Relaxed point defects in Na2Ti5O11 (C2/m)

Each is one defect in a periodic cell, named by the atoms that it adds and removes. Nearby atoms may have rearranged, and its site needn't be the most stable one. Unless it was free, the lattice is the bulk crystal's, which may come from another functional.

One interstitial He atom (HeNa8O44Ti20), relaxed in PBEsol with the lattice free:
73
Lattice="-0.2476 7.5498 6.4769 -0.2461 22.6535 6.4727 -8.3208 5.6631 -0.1868" pbc="T T T"
O -4.009 5.667 0.871
O -5.57 7.55 1.644
O -7.833 9.437 1.737
Ti -6.048 9.439 1.671
Na -1.473 5.715 1.801
O -2.831 7.566 2.729
O -2.818 11.333 2.739
He -0.447 5.625 3.457
O -5.738 9.433 3.592
O -5.716 13.236 3.592
Na -7.358 18.943 4.114
Na -7.31 15.133 4.191
Na -7.081 11.387 4.327
O -0.74 7.69 4.589
O -0.726 11.278 4.57
O -0.72 15.147 4.572
Ti -2.523 7.547 4.653
O -3.008 9.443 4.686
Ti -2.524 11.317 4.665
O -2.986 13.217 4.684
Ti -2.513 15.102 4.668
O -3.019 16.982 4.675
Ti -4.932 9.425 5.188
Ti -4.921 13.237 5.193
Ti -4.957 17.001 5.169
Ti -4.935 20.763 5.171
O -4.558 11.329 5.449
O -4.545 18.878 5.449
O -4.541 15.112 5.465
O -6.59 13.23 6.111
O -6.592 16.977 6.114
O -6.585 20.784 6.108
O -6.596 24.532 6.106
O -8.556 26.435 6.204
Ti -8.55 17.106 6.295
O -8.547 18.883 6.263
Ti -8.549 20.9 6.315
Ti -0.258 7.685 6.495
Ti -0.258 18.997 6.469
O -0.256 9.451 6.559
O -0.25 16.998 6.552
O -2.221 11.356 6.68
O -2.216 15.088 6.685
O -2.225 18.909 6.684
O -2.217 22.627 6.685
O -4.271 17.001 7.343
O -4.271 20.767 7.347
O -4.268 24.535 7.327
Ti -3.889 15.132 7.615
Ti -3.865 18.884 7.623
Ti -3.862 22.652 7.623
Ti -3.88 26.412 7.607
O -5.812 18.878 8.128
Ti -6.282 20.76 8.144
O -5.813 22.659 8.119
Ti -6.302 24.531 8.124
O -5.811 26.423 8.105
Ti -6.284 28.304 8.127
O -8.072 20.766 8.22
O -8.096 24.585 8.213
O -8.08 28.263 8.222
Na -1.499 20.807 8.581
Na -1.45 17.031 8.697
Na -1.441 24.608 8.707
O -3.065 22.654 9.215
O -3.078 26.42 9.2
O -6.006 24.547 10.055
O -5.984 28.315 10.055
Na -7.542 30.237 10.675
O -0.996 26.266 11.067
Ti -2.781 26.403 11.129
O -3.233 28.311 11.142
O -4.782 30.198 11.923
